Relaxed structures: Fm-3m TaC(100) on Fd-3m TiW(100) [bcc (100)]

2 cells of TaC(100) on 1 of TiW(100), with [010] along [011]; the film is strained by +0.6% and +0.6% in the plane and +0.1% along its normal. The learned potential PET-MAD placed the film on the substrate, for up to three pairs of terminations. DFT then relaxed up to 6 Å on each side of the interface, with the rest of the substrate held and the rest of the film rigid, and the same atoms of each slab alone.

The interface (12 C, 12 Ta, 8 Ti and 8 W atoms), relaxed in r2SCAN+rVV10:
40
Lattice="4.4839 0 0 0 4.4839 0 0 0 38.4" pbc="T T F"
Ti 2.248 0.001 7.089
W 4.483 2.241 7.338
Ti 2.242 2.241 8.669
W 0 4.483 8.688
Ti 4.481 2.242 10.259
W 2.242 4.483 10.298
Ti 0 0 11.867
W 2.242 2.242 11.867
Ti 2.243 0.001 13.413
W 0.001 2.243 13.405
W 0.002 0.002 15.026
Ti 2.244 2.244 15.024
W 2.245 0.003 16.58
Ti 0.003 2.245 16.616
Ti 0.003 0.004 18.088
W 2.245 2.244 18.066
C 0.003 0.004 20.134
C 2.245 2.246 20.134
Ta 2.245 0.004 20.18
Ta 0.003 2.246 20.15
Ta 0.003 0.004 22.329
C 2.245 0.004 22.349
C 0.003 2.246 22.344
Ta 2.245 2.245 22.298
C 0.003 0.004 24.58
Ta 2.245 0.005 24.552
Ta 0.003 2.243 24.551
C 2.245 2.245 24.558
Ta 0.003 0.004 26.791
C 2.245 0.004 26.791
C 0.003 2.245 26.791
Ta 2.245 2.245 26.791
C 0.001 0.003 29.035
Ta 2.244 0.003 28.96
Ta 0.002 2.245 28.96
C 2.242 2.244 29.035
Ta 0.005 0.006 31.09
Ta 2.247 2.248 31.09
C 2.247 0.004 31.308
C 0.005 2.246 31.308

The strained slab of Fm-3m TaC(100) alone (12 C and 12 Ta atoms), relaxed in r2SCAN+rVV10:
24
Lattice="4.4839 0 0 0 4.4839 0 0 0 25.6" pbc="T T F"
C 0.005 0.004 7.184
C 2.247 2.246 7.184
Ta 2.247 0.004 7.367
Ta 0.005 2.246 7.367
C 2.247 0.004 9.435
C 0.005 2.246 9.435
Ta 0.005 0.004 9.494
Ta 2.247 2.246 9.494
Ta 2.249 0.008 11.643
Ta 0.007 2.25 11.643
C 0.007 0.008 11.695
C 2.249 2.25 11.695
Ta 0.006 0.005 13.908
C 2.248 0.005 13.908
C 0.006 2.247 13.908
Ta 2.248 2.247 13.908
Ta 2.247 0.004 16.077
Ta 0.005 2.246 16.077
C 0.003 0.004 16.152
C 2.245 2.245 16.152
Ta 0.008 0.007 18.207
Ta 2.25 2.249 18.207
C 2.249 0.005 18.424
C 0.007 2.247 18.424
